Relaxed structures from a DFT study of these cases:
- bulk polar (Pca21) Hf0.5Zr0.5O2; ordered alloy, stress-free
- bulk hcp Re; stress-free
- a shorted capacitor of polar (Pca21) Hf0.5Zr0.5O2 (001) between Re(0001) electrodes; 8 cation planes thick, ordered alloy, hcp Re strained to fit the film, abrupt single-domain model

They can include metastable forms, forms that only their symmetry keeps from distorting, and reference structures, such as a clean host or a free molecule. Many lattices were held, and may come from another functional. Learned potentials proposed many of the starting structures, and made any amorphous part.

A periodic stack of film and electrode (8 Hf, 32 O, 24 Re and 8 Zr atoms), relaxed in r2SCAN+rVV10 with its third lattice vector free:
72
Lattice="0.0015 5.0351 0 -5.2453 0 0 -2.6696 0.7355 33.9012" pbc="T T T"
Zr -2.838 2.395 0.026
Hf -0.094 4.894 0.037
O -1.787 0.837 0.741
O -4.464 1.44 0.919
O -1.197 3.452 1.098
O -3.822 3.89 1.182
Zr -2.485 4.93 2.529
Hf -5.105 2.563 2.551
O -3.334 1.588 3.248
O -0.725 0.882 3.255
O -1.426 3.55 3.734
O -4.064 3.951 3.756
Zr -2.814 2.566 5.079
Hf -5.44 4.915 5.065
O -1.959 0.841 5.723
O -4.591 1.589 5.736
O -1.244 3.532 6.297
O -3.892 3.954 6.303
Hf -5.098 2.583 7.59
Zr -2.475 4.923 7.6
O -0.694 0.859 8.245
O -3.323 1.627 8.216
O -1.394 3.535 8.835
O -4.04 3.96 8.839
Zr -2.818 2.57 10.122
Hf -5.442 4.907 10.113
O -1.983 0.816 10.721
O -4.61 1.61 10.741
O -1.259 3.524 11.369
O -3.904 3.959 11.37
Hf -5.09 2.576 12.626
Zr -2.466 4.916 12.643
O -5.897 0.808 13.213
O -3.284 1.66 13.189
O -1.369 3.505 13.903
O -4.017 3.965 13.906
Zr -2.833 2.554 15.137
Hf -5.46 4.9 15.129
O -2.036 0.756 15.593
O -4.659 1.652 15.635
O -1.329 3.49 16.476
O -3.976 3.985 16.479
Hf -5.085 2.563 17.611
Zr -2.464 4.894 17.642
O -6.018 0.883 18.024
O -3.377 1.58 18.022
Re -6.131 1.164 20.167
Re -3.501 1.293 20.154
Re -2.187 3.677 20.239
Re -4.822 3.779 20.209
Re -4.83 2.136 22.292
Re -6.139 4.683 22.337
Re -2.207 2.125 22.351
Re -3.513 4.694 22.362
Re -6.113 1.231 24.629
Re -3.495 1.222 24.606
Re -4.807 3.735 24.601
Re -2.175 3.744 24.613
Re -4.82 2.155 26.789
Re -2.203 2.17 26.806
Re -6.126 4.687 26.818
Re -3.511 4.664 26.762
Re -3.491 1.222 29.092
Re -6.127 1.28 29.066
Re -7.422 3.792 29.067
Re -4.807 3.752 29.094
Re -4.79 2.113 31.187
Re -7.513 2.184 31.215
Re -3.52 4.63 31.205
Re -6.047 4.701 31.232
O -6.214 1.372 32.609
O -7.349 3.936 32.676
